Relaxed point defects in InTa7O19 (P-6c2)

Each is one defect in a periodic cell, named by the atoms that it adds and removes. Nearby atoms may have rearranged, and its site needn't be the most stable one. Unless it was free, the lattice is the bulk crystal's, which may come from another functional.

One interstitial Co atom (CoIn6O114Ta42, charge +1, atomic moments summing to 2 μB), loosely relaxed in r2SCAN:
163
Lattice="9.2849 5.3606 0 0 10.7213 0 0 0 20.0114" pbc="T T T"
Ta 9.22 8.883 0
In 6.214 10.701 0.04
In 0.029 0.034 0.072
Co 3.543 3.532 0.661
O 1.611 3.665 1.103
O 5.276 4.658 1.072
O 8.711 7.284 1.122
O 2.444 7.502 1.076
O 4.735 9.305 1.096
O 8.165 10.13 1.124
O 1.969 10.337 1.102
O 5.625 12.683 1.052
O 7.881 14.495 1.086
O 3.067 5.387 2.631
O 0.014 10.677 2.744
O 6.163 10.678 2.697
O 3.85 3.157 2.82
Ta 5.065 5.18 3.002
O 0.771 5.707 3.04
O 6.935 5.799 3.006
O 4.641 7.139 2.98
Ta 8.399 7.094 3.136
Ta 2.206 7.155 3.103
O 0.666 8.301 3.062
O 6.941 8.454 3.089
Ta 5.043 9.051 3.119
Ta 8.114 10.51 3.145
O 3.863 11.223 3.052
Ta 5.379 12.495 3.053
O 7.668 12.451 3.053
Ta 8.158 14.394 3.073
O 1.573 1.828 3.157
Ta 1.918 3.806 3.164
O 3.046 8.954 3.235
Ta 2.003 10.679 3.154
O 9.252 8.888 3.287
O 6.184 14.271 3.335
O 4.786 5.097 4.927
O 2.065 4.002 5.019
O 8.63 6.915 5.013
O 2.442 6.955 4.979
O 5.091 9.352 4.994
O 7.873 10.447 5.019
O 1.7 10.455 5.014
O 5.497 12.299 4.974
O 8.233 14.709 4.984
O 3.094 8.918 6.75
O 9.273 8.914 6.713
O 6.184 14.262 6.72
Ta 5.048 5.175 6.81
O 3.856 3.097 6.939
Ta 1.969 3.695 6.93
O 6.944 5.772 6.914
Ta 2.247 7.131 6.878
O 4.633 7.119 6.902
Ta 8.402 7.123 6.901
Ta 5.076 9.057 6.888
Ta 1.968 10.557 6.904
Ta 8.18 10.587 6.913
Ta 5.321 12.474 6.853
O 7.761 12.5 6.938
Ta 8.168 14.447 6.85
O 1.563 1.772 6.976
O 0.77 5.807 6.953
O 6.923 8.405 6.976
O 0.769 8.457 6.951
O 3.843 11.167 6.961
O 3.089 5.338 7.275
O 6.188 10.698 7.263
O 9.274 16.067 7.305
O 1.645 3.892 8.908
O 5.071 4.813 8.874
O 2.569 7.316 8.899
O 8.745 7.331 8.906
O 4.744 9.247 8.894
O 1.977 10.179 8.911
O 8.167 10.176 8.899
O 5.647 12.684 8.89
O 7.829 14.614 8.899
In 3.115 5.341 9.966
Ta 3.09 8.915 9.997
Ta 9.28 8.908 10.031
In 6.184 10.715 9.975
Ta 6.183 14.287 9.959
In 9.274 16.059 9.982
O 0.528 1.946 11.115
O 4.522 3.924 11.111
O 1.145 4.82 11.111
O 7.318 4.843 11.105
O 3.624 7.302 11.111
O 1.442 9.266 11.111
O 7.628 9.261 11.108
O 4.23 10.174 11.096
O 6.726 12.666 11.085
O 3.105 5.345 12.797
O 0.002 10.711 12.789
O 6.199 10.71 12.76
O 1.529 7.134 13.047
O 5.431 8.454 13.04
O 4.623 12.498 13.032
O 8.52 13.827 13.028
Ta 0.863 1.767 13.136
O 2.339 3.099 13.087
Ta 4.212 3.701 13.108
Ta 1.127 5.203 13.104
Ta 7.315 5.189 13.1
O 5.446 5.832 13.064
Ta 3.967 7.13 13.094
O 7.734 7.128 13.106
Ta 1.118 9.063 13.114
Ta 7.302 9.06 13.119
Ta 4.216 10.565 13.092
O 2.34 11.179 13.052
O 8.535 11.188 13.061
Ta 7.061 12.493 13.07
O 0.006 3.569 13.24
O 6.191 14.281 13.177
O 3.106 8.92 13.259
O 0.677 1.638 15.025
O 7.46 4.995 15.038
O 1.402 5.091 15.014
O 3.706 6.953 15.009
O 1.078 9.334 15.004
O 7.267 9.343 15.006
O 4.506 10.464 14.98
O 6.846 12.445 14.998
O 4.297 3.954 15.053
O 3.054 8.999 16.719
O 9.279 8.877 16.785
O 4.799 12.549 16.837
Ta 0.971 1.78 16.91
Ta 4.276 3.793 16.935
Ta 1.126 5.146 16.876
Ta 7.342 5.257 16.896
O 5.359 5.73 16.949
Ta 3.915 7.185 16.859
O 5.38 8.479 16.926
Ta 1.061 9.006 16.884
Ta 7.302 9.073 16.894
Ta 4.254 10.588 16.854
O 8.509 11.119 16.892
Ta 7.025 12.465 16.868
O 8.526 13.763 16.926
O 2.349 3.249 16.968
O 1.564 7.106 16.966
O 7.586 7.136 16.975
O 2.503 11.395 16.997
O 0.05 10.738 17.108
O 6.199 10.696 17.277
O 6.273 14.31 17.347
O 3.1 5.397 17.478
O 0.528 1.945 18.882
O 0.938 4.886 18.938
O 3.589 7.532 18.872
O 7.564 9.204 18.915
O 1.418 9.368 18.865
O 4.22 10.299 18.899
O 4.502 3.552 18.996
O 7.507 4.963 18.966
O 6.947 12.505 18.988
In 2.746 5.786 19.814
Ta 6.372 14.226 19.769
Ta 3.086 9.106 20.001

One interstitial Co atom (CoIn6O114Ta42, charge +2, atomic moments summing to 2.9 μB), loosely relaxed in r2SCAN:
163
Lattice="9.2849 5.3606 0 0 10.7213 0 0 0 20.0114" pbc="T T T"
In 3.121 5.277 0.046
In 9.221 5.379 0.042
Co 3.866 11.328 0.922
O 5.437 12.651 1.048
O 1.728 3.868 1.098
O 5.047 4.792 1.132
O 8.744 7.357 1.076
O 2.497 7.457 1.089
O 4.631 9.294 1.088
O 8.207 10.227 1.056
O 2.155 10.327 1.051
O 7.752 14.569 1.117
O 9.27 5.372 2.568
O 3.066 5.373 2.724
O 6.204 10.729 2.675
O 0.667 5.992 2.996
O 4.72 7.175 2.987
O 6.987 8.487 3.03
O 3.874 11.167 2.968
O 1.515 1.746 3.065
O 3.852 3.013 3.092
Ta 2.058 3.646 3.129
Ta 5.066 5.285 3.114
O 6.997 5.798 3.065
Ta 2.189 7.168 3.066
Ta 8.461 7.185 3.111
O 0.774 8.6 3.062
Ta 5.083 9.103 3.08
Ta 8.174 10.598 3.092
O 7.65 12.56 3.066
Ta 8.117 14.524 3.132
O 0.047 3.622 3.2
Ta 1.905 10.496 3.152
Ta 5.431 12.509 3.204
O 6.146 3.608 3.291
O 3.1 8.928 3.303
O 2.024 4.024 4.985
O 4.781 5.145 4.987
O 2.43 6.974 4.967
O 8.665 6.974 4.984
O 5.127 9.391 4.969
O 1.704 10.514 5.015
O 7.91 10.496 4.976
O 5.537 12.274 5.041
O 8.226 14.763 5.003
O 6.191 3.579 6.697
O 9.276 8.944 6.724
O 3.09 8.961 6.72
Ta 2.247 7.161 6.85
Ta 1.969 3.759 6.883
Ta 5.071 5.228 6.885
O 0.773 5.818 6.932
O 6.947 5.833 6.948
O 4.641 7.166 6.915
Ta 8.418 7.156 6.886
O 6.941 8.464 6.927
Ta 5.076 9.101 6.864
Ta 1.981 10.611 6.931
Ta 8.167 10.599 6.875
Ta 8.178 14.455 6.907
O 1.569 1.815 6.958
O 3.856 3.132 6.961
O 0.759 8.466 6.953
O 3.855 11.209 6.972
Ta 5.317 12.532 6.958
O 7.76 12.522 6.965
O 3.094 5.38 7.278
O 9.284 5.376 7.272
O 6.188 10.729 7.284
O 1.651 3.926 8.896
O 5.085 4.84 8.894
O 2.572 7.356 8.895
O 8.755 7.352 8.891
O 4.737 9.272 8.889
O 1.977 10.205 8.913
O 8.173 10.199 8.891
O 5.655 12.717 8.918
O 7.83 14.653 8.9
In -0.001 0.012 10.006
Ta 0.009 3.587 9.991
Ta 6.192 3.605 10.04
In 3.099 5.375 9.986
Ta 3.101 8.919 10.006
In 6.193 10.715 9.978
O 0.522 1.966 11.106
O 4.534 3.946 11.121
O 1.141 4.831 11.114
O 7.326 4.851 11.123
O 3.638 7.316 11.122
O 1.431 9.272 11.115
O 7.627 9.293 11.107
O 4.244 10.205 11.11
O 6.727 12.688 11.11
O 3.103 5.366 12.798
O 0.006 10.72 12.786
O 6.195 10.724 12.788
O 7.712 7.143 13.045
O 2.345 11.196 13.046
O 8.548 11.218 13.034
Ta 0.871 1.787 13.103
O 2.33 3.118 13.065
Ta 4.21 3.719 13.139
Ta 1.124 5.212 13.122
Ta 7.315 5.21 13.147
O 5.428 5.835 13.144
Ta 3.945 7.144 13.14
O 1.55 7.156 13.068
O 5.424 8.467 13.057
Ta 1.124 9.083 13.114
Ta 7.296 9.06 13.084
Ta 4.223 10.576 13.102
O 4.618 12.505 13.082
Ta 7.07 12.501 13.104
O 8.533 13.842 13.104
O 3.104 8.945 13.189
O 6.199 14.293 13.226
O 9.282 8.936 13.267
O 0.64 1.583 15
O 4.202 3.962 15.028
O 1.384 5.12 15.014
O 7.581 5.094 15.034
O 7.281 9.395 14.991
O 4.383 10.375 15.047
O 6.821 12.346 15.011
O 3.708 7.146 15.071
O 1.208 9.295 15.06
O 0.073 3.589 16.74
O 6.163 3.604 16.819
Ta 7.37 9.094 16.841
Ta 0.849 1.749 16.873
Ta 4.159 3.613 16.903
Ta 7.323 5.211 16.917
Ta 1.113 5.29 16.891
Ta 4.004 7.104 16.935
O 7.777 7.173 16.924
O 5.394 8.578 16.94
Ta 1.128 9.123 16.927
Ta 4.27 10.498 16.915
O 2.309 11.033 16.916
O 8.527 11.217 16.938
O 4.71 12.429 16.942
Ta 7.034 12.533 16.874
O 2.396 2.917 16.988
O 5.516 5.965 16.999
O 1.543 7.192 16.975
O 8.509 13.882 16.955
O 3.116 5.317 17.145
O 9.277 5.366 17.344
O 6.248 10.714 17.365
O 3.12 8.896 17.487
O 0.586 1.97 18.91
O 4.504 3.891 18.889
O 1.188 4.825 18.877
O 7.273 4.874 18.943
O 7.721 9.236 18.871
O 6.791 12.705 18.938
O 3.709 7.093 19.014
O 1.241 9.235 19.075
O 4.247 10.464 19.052
Ta 3.048 8.838 19.789
In 6.432 10.721 19.837
Ta 0.07 3.551 19.995
Ta 6.17 3.563 20

One interstitial Co atom (CoIn6O114Ta42, charge +4, atomic moments summing to 1 μB), loosely relaxed in r2SCAN:
163
Lattice="9.2849 5.3606 0 0 10.7213 0 0 0 20.0114" pbc="T T T"
In 0.034 0.191 0
In 3.101 5.293 0.119
O 2.234 10.318 1.045
Co 3.95 10.896 0.991
O 5.287 12.074 0.964
O 1.725 3.855 1.127
O 5.114 4.797 1.08
O 2.458 7.371 1.061
O 8.773 7.404 1.077
O 4.564 9.249 1.107
O 8.302 10.247 1.102
O 7.568 14.472 1.083
O 9.277 16.011 2.383
O 3.091 5.316 2.709
O 6.211 10.611 2.773
O 3.852 2.858 2.946
O 4.796 7.137 2.908
O 3.864 11.029 2.866
O 7.044 5.721 3.036
O 0.768 8.557 3.026
O 7.604 12.487 2.985
Ta 8.085 14.453 3.024
O 1.486 1.643 3.074
Ta 2.1 3.541 3.115
Ta 5.113 5.254 3.057
O 0.647 5.966 3.082
Ta 2.166 7.084 3.09
Ta 8.503 7.122 3.099
O 7.037 8.432 3.084
O 0.089 3.563 3.24
Ta 5.102 9.022 3.214
Ta 1.859 10.386 3.181
Ta 8.18 10.495 3.152
Ta 5.454 12.43 3.183
O 6.117 3.538 3.301
O 3.097 8.845 3.303
O 4.783 5.14 4.933
O 8.247 14.692 4.918
O 2.087 3.954 4.962
O 2.451 6.941 4.973
O 8.679 6.894 4.972
O 5.124 9.3 5.039
O 1.717 10.467 5.022
O 7.894 10.475 5.013
O 5.417 12.176 4.996
O 6.184 14.236 6.601
O 3.118 8.94 6.748
O 9.26 8.925 6.685
Ta 5.057 5.151 6.832
Ta 8.168 14.455 6.826
O 3.867 3.13 6.937
Ta 1.954 3.734 6.868
O 6.973 5.735 6.885
O 0.786 5.799 6.948
O 4.641 7.098 6.944
Ta 8.436 7.116 6.875
Ta 2.257 7.15 6.867
O 0.767 8.454 6.923
Ta 8.187 10.614 6.912
Ta 5.309 12.488 6.949
O 7.763 12.512 6.944
O 1.541 1.79 6.952
O 6.929 8.356 6.991
Ta 5.108 9.007 6.971
Ta 1.994 10.583 6.957
O 3.822 11.229 7.03
O 3.087 5.347 7.267
O 0.002 10.701 7.305
O 6.188 10.688 7.251
O 1.638 3.907 8.89
O 5.092 4.793 8.861
O 2.588 7.338 8.909
O 8.764 7.339 8.895
O 4.756 9.251 8.931
O 1.978 10.188 8.923
O 8.164 10.186 8.895
O 5.648 12.696 8.904
O 7.797 14.604 8.863
In 9.273 5.373 9.937
Ta 0.016 3.584 9.999
Ta 6.197 3.596 9.994
In 3.101 5.351 9.963
Ta 3.1 8.917 10.039
In 6.204 10.727 10.026
O 0.528 1.989 11.117
O 4.521 3.989 11.127
O 1.154 4.835 11.128
O 7.352 4.892 11.07
O 3.63 7.341 11.148
O 1.421 9.291 11.112
O 7.637 9.327 11.134
O 4.24 10.217 11.128
O 6.721 12.691 11.11
O 0.006 0.032 12.818
O 6.188 10.764 12.807
O 3.109 5.4 12.901
Ta 7.301 5.287 13.045
O 1.537 7.175 13.045
O 7.697 7.201 13.034
O 2.376 11.258 13.028
Ta 0.902 1.815 13.085
O 2.349 3.159 13.097
O 6.214 3.631 13.142
Ta 4.227 3.755 13.14
Ta 1.118 5.237 13.132
O 5.435 5.908 13.089
Ta 3.944 7.195 13.145
O 5.412 8.546 13.122
Ta 1.094 9.085 13.08
Ta 7.315 9.126 13.117
Ta 4.224 10.594 13.123
O 8.514 11.219 13.08
O 4.651 12.538 13.126
Ta 7.044 12.543 13.102
O 8.533 13.835 13.068
O 3.082 8.986 13.214
O 0.008 3.596 13.312
O 0.651 1.608 14.991
O 7.503 5.106 14.981
O 1.335 5.2 15.037
O 1.19 9.334 15.036
O 7.259 9.481 15.036
O 4.364 3.982 15.062
O 3.691 7.215 15.08
O 4.367 10.444 15.111
O 6.786 12.503 15.053
Ta 0.831 1.823 16.839
O 0.078 3.667 16.778
Ta 7.375 5.283 16.813
O 2.403 2.954 16.936
Ta 4.121 3.673 16.918
Ta 1.095 5.384 16.905
O 5.574 6.054 16.933
Ta 4.072 7.145 16.913
O 7.824 7.248 16.879
Ta 1.104 9.189 16.875
Ta 7.37 9.196 16.881
O 2.307 11.076 16.928
Ta 6.984 12.606 16.9
O 8.438 14.004 16.881
O 1.386 7.262 17.018
O 5.392 8.676 16.979
Ta 4.247 10.55 16.954
O 8.432 11.238 16.979
O 4.754 12.499 16.974
O 3.102 5.395 17.073
O 0.004 0.071 17.325
O 6.159 3.731 17.271
O 3.077 8.902 17.464
O 6.203 10.794 17.555
O 0.653 2.01 18.907
O 4.359 3.97 18.93
O 1.208 4.884 18.89
O 7.75 9.273 18.912
O 7.372 5.239 18.993
O 3.713 7.083 18.967
O 6.913 12.857 19.024
O 1.134 9.23 19.09
O 3.978 10.41 19.169
Ta 6.262 3.875 19.692
Ta 2.912 8.735 19.679
In 6.736 10.93 19.844
Ta 0.119 3.582 19.99
